Relaxed structures: P63/mmc VP(10-10) on Fm-3m SrTe(100)

5 cells of VP(10-10) on 4 of SrTe(100), with [1-21-3] along [001]; the film is strained by −3.6% and −4.8% in the plane and +4.1% along its normal. The learned potential PET-MAD placed the film on the substrate, for up to three pairs of terminations. DFT then relaxed up to 6 Å on each side of the interface, with the rest of the substrate held and the rest of the film rigid, and the same atoms of each slab alone.

The interface (50 P, 24 Sr, 24 Te and 50 V atoms), relaxed in r2SCAN+rVV10:
148
Lattice="4.723 4.723 0 -9.446 9.446 0 0 0 46.08" pbc="T T F"
Te 0.004 0.004 6.619
Te -4.719 4.727 6.619
Te 0.004 4.727 6.619
Te -4.719 9.45 6.619
Sr -2.355 2.364 6.745
Sr -7.078 7.087 6.745
Sr -2.355 7.087 6.745
Sr -7.078 11.81 6.745
Te -2.358 2.366 10.003
Te 2.365 2.366 10.003
Sr -4.716 4.728 9.96
Sr 0.007 4.728 9.96
Te -7.081 7.089 10.003
Te -2.358 7.089 10.003
Sr -9.439 9.45 9.96
Sr -4.716 9.45 9.96
Te 0 0 13.31
Sr -2.361 2.361 13.31
Sr 2.361 2.361 13.31
Te -4.723 4.723 13.31
Te 0 4.723 13.31
Sr -7.085 7.085 13.31
Sr -2.361 7.085 13.31
Te -4.723 9.446 13.31
Sr 0 0 16.65
Te -2.362 2.362 16.65
Te 2.361 2.361 16.65
Sr -4.723 4.723 16.65
Sr 0 4.723 16.65
Te -7.085 7.085 16.65
Te -2.361 7.085 16.65
Sr -4.723 9.446 16.65
Sr -2.367 7.078 19.93
Sr 2.355 2.355 20.012
Te -0.04 4.696 19.964
Sr 2.332 7.05 19.976
Sr -7.064 7.105 19.983
Te -0.005 9.439 20.004
Te -4.694 9.46 19.963
Te -4.728 14.161 19.989
Sr -0.04 4.603 23.259
Te 2.226 7.01 23.266
Te -6.96 7.133 23.283
Te -2.369 7.074 23.279
Sr -4.702 9.544 23.254
Te 2.348 2.349 23.373
Sr -0.004 9.434 23.356
Sr -4.732 14.153 23.351
P -1.448 4.259 26.136
P -2.397 7.051 26.144
P -3.345 9.846 26.139
P -0.51 1.376 26.185
P -4.284 12.73 26.186
V -2.363 2.364 27.286
V 0.383 3.268 27.276
V 3.313 4.238 27.302
V -3.274 5.197 27.284
V -0.558 6.12 27.297
V -4.236 7.984 27.295
V -1.519 8.906 27.285
V -8.107 9.868 27.303
V -5.176 10.839 27.276
V -2.429 11.741 27.284
P 2.326 2.33 28.134
P 1.379 5.173 28.137
P -5.229 6.082 28.146
P 0.436 8.022 28.147
P -6.173 8.933 28.136
P -0.978 2.808 29.055
P 4.688 4.691 29.065
P -1.923 5.646 29.07
P -2.871 8.458 29.07
P -3.815 11.298 29.054
V 0.92 1.863 30.019
V -2.878 3.746 30.018
V -0.024 4.7 30.021
V 2.788 5.637 30.016
V -3.827 6.575 30.029
V -0.967 7.53 30.029
V -7.581 8.468 30.015
V -4.77 9.405 30.02
V -1.915 10.359 30.017
V -5.714 12.242 30.019
P 1.853 3.748 31.013
P 0.912 6.583 31.016
P -5.706 7.522 31.015
P -0.035 9.414 31.016
P -6.646 10.357 31.013
P -0.508 1.384 31.867
P -1.453 4.218 31.867
P -2.397 7.052 31.867
P -3.342 9.886 31.867
P -4.286 12.72 31.867
V 0.437 3.275 32.854
V 3.272 4.219 32.854
V -3.341 5.163 32.854
V -0.508 6.108 32.854
V 2.327 7.053 32.854
V -4.285 7.997 32.854
V -1.452 8.942 32.854
V -8.064 9.887 32.854
V -5.23 10.831 32.854
V -2.397 11.776 32.854
P 2.326 2.329 33.84
P 1.381 5.163 33.84
P -5.231 6.108 33.84
P 0.436 7.997 33.84
P -6.176 8.941 33.84
P -0.979 2.801 34.674
P 4.688 4.691 34.674
P -1.924 5.635 34.674
P -2.869 8.469 34.674
P -3.813 11.303 34.674
V 0.894 1.851 35.654
V -2.854 3.751 35.654
V -0.05 4.685 35.654
V 2.813 5.64 35.654
V -3.799 6.584 35.654
V -0.995 7.519 35.654
V -7.607 8.463 35.654
V -4.743 9.418 35.654
V -1.94 10.353 35.654
V -5.688 12.252 35.654
P 1.854 3.746 36.577
P 0.91 6.58 36.577
P -5.703 7.525 36.577
P -0.035 9.414 36.577
P -6.647 10.358 36.577
P -0.506 1.383 37.542
P -1.451 4.216 37.542
P -2.395 7.05 37.542
P -3.34 9.884 37.542
P -4.284 12.718 37.542
V 0.51 3.295 38.356
V 3.201 4.191 38.355
V -3.411 5.136 38.355
V -0.435 6.129 38.356
V 2.257 7.025 38.355
V -7.047 7.074 38.356
V -4.356 7.97 38.355
V -1.38 8.963 38.356
V -7.992 9.908 38.356
V -5.3 10.804 38.355
P 2.328 2.329 39.519
P 1.383 5.163 39.519
P -5.229 6.107 39.519
P 0.439 7.997 39.519
P -6.174 8.941 39.519

The strained slab of P63/mmc VP(10-10) alone (50 P and 50 V atoms), relaxed in r2SCAN+rVV10:
100
Lattice="4.723 4.723 0 -9.446 9.446 0 0 0 26.88" pbc="T T F"
P -0.506 1.385 6.748
P -1.451 4.219 6.748
P -2.396 7.053 6.747
P -3.34 9.887 6.748
P -4.285 12.72 6.748
V -2.346 2.347 7.87
V 0.389 3.257 7.87
V 3.321 4.236 7.87
V -3.291 5.181 7.87
V -0.556 6.091 7.87
V -4.235 8.015 7.87
V -1.5 8.924 7.87
V -8.113 9.869 7.87
V -5.18 10.849 7.87
V -2.445 11.758 7.87
P 2.327 2.33 8.732
P 1.383 5.163 8.732
P -5.23 6.108 8.732
P 0.438 7.997 8.732
P -6.174 8.942 8.732
P -0.979 2.802 9.646
P 4.689 4.691 9.646
P -1.923 5.636 9.646
P -2.868 8.47 9.646
P -3.813 11.304 9.646
V 0.921 1.861 10.609
V -2.878 3.743 10.609
V -0.024 4.695 10.609
V 2.789 5.632 10.609
V -3.823 6.577 10.609
V -0.968 7.529 10.609
V -7.581 8.474 10.609
V -4.768 9.411 10.609
V -1.913 10.363 10.609
V -5.712 12.244 10.609
P 1.855 3.747 11.601
P 0.91 6.581 11.601
P -5.702 7.525 11.601
P -0.034 9.415 11.601
P -6.646 10.359 11.601
P -0.507 1.385 12.454
P -1.452 4.219 12.454
P -2.396 7.053 12.454
P -3.341 9.886 12.454
P -4.285 12.72 12.454
V 0.438 3.275 13.441
V 3.273 4.22 13.44
V -3.34 5.164 13.44
V -0.507 6.109 13.441
V 2.328 7.053 13.44
V -4.284 7.998 13.44
V -1.451 8.943 13.441
V -8.063 9.887 13.441
V -5.229 10.832 13.44
V -2.396 11.777 13.441
P 2.327 2.33 14.427
P 1.382 5.164 14.427
P -5.23 6.108 14.427
P 0.437 7.998 14.427
P -6.175 8.942 14.427
P -0.978 2.802 15.261
P 4.689 4.691 15.261
P -1.923 5.636 15.261
P -2.868 8.47 15.261
P -3.812 11.303 15.261
V 0.895 1.852 16.241
V -2.853 3.751 16.24
V -0.049 4.686 16.241
V 2.814 5.641 16.24
V -3.798 6.585 16.24
V -0.994 7.52 16.241
V -7.606 8.464 16.241
V -4.742 9.419 16.24
V -1.938 10.353 16.241
V -5.687 12.253 16.24
P 1.855 3.747 17.163
P 0.911 6.581 17.163
P -5.701 7.525 17.163
P -0.034 9.414 17.163
P -6.646 10.359 17.163
P -0.505 1.383 18.128
P -1.449 4.217 18.128
P -2.394 7.051 18.128
P -3.339 9.885 18.128
P -4.283 12.718 18.128
V 0.511 3.296 18.942
V 3.202 4.192 18.942
V -3.41 5.137 18.942
V -0.434 6.13 18.942
V 2.258 7.026 18.942
V -7.046 7.074 18.942
V -4.354 7.971 18.942
V -1.378 8.964 18.942
V -7.991 9.908 18.942
V -5.299 10.804 18.942
P 2.329 2.33 20.106
P 1.384 5.163 20.106
P -5.228 6.108 20.106
P 0.44 7.997 20.106
P -6.173 8.942 20.106
